Relaxed crystal structures

LaTiGe (P4/nmm), relaxed in PBEsol:
{"group": "P4/nmm", "origin": 2, "cell": {"a": 4.118, "c": 7.888}, "sites": [["La", "2c", 0.25, 0.25, 0.3521], ["Ti", "2a", 0.75, 0.25, 0], ["Ge", "2c", 0.25, 0.25, 0.7826]]}
